Relaxed crystal structures

Ti7Sn4 (R-3m), relaxed in r2SCAN+rVV10:
{"group": "R-3m", "cell": {"a": 5.712, "c": 22.193}, "sites": [["Ti", "3a", 0, 0, 0], ["Ti", "18h", 0.1627, 0.8373, 0.4403], ["Sn", "6c", 0, 0, 0.1225], ["Sn", "6c", 0, 0, 0.332]]}

Ti7Sn4 (C2/m), relaxed in r2SCAN+rVV10:
{"group": "C2/m", "cell": {"a": 11.431, "b": 9.145, "c": 9.779, "beta": 125.49}, "sites": [["Ti", "2a", 0, 0, 0], ["Ti", "2b", 0, 0.5, 0], ["Ti", "4i", 0.2389, 0, -0.0164], ["Ti", "4h", 0, 0.2289, 0.5], ["Ti", "4f", 0.25, 0.25, 0.5], ["Ti", "4i", 0.9506, 0, 0.6818], ["Ti", "8j", 0.1943, 0.239, 0.1587], ["Sn", "4i", 0.3272, 0, 0.3739], ["Sn", "4i", 0.7845, 0, 0.3332], ["Sn", "8j", 0.5387, 0.2192, 0.8138]]}

Ti5Sn3 (P63/mcm), relaxed in r2SCAN+rVV10:
{"group": "P6_3/mcm", "cell": {"a": 8.016, "c": 5.405}, "sites": [["Ti", "4d", "1/3", "2/3", 0], ["Ti", "6g", 0.2434, 0, 0.25], ["Sn", "6g", 0.6084, 0, 0.25]]}
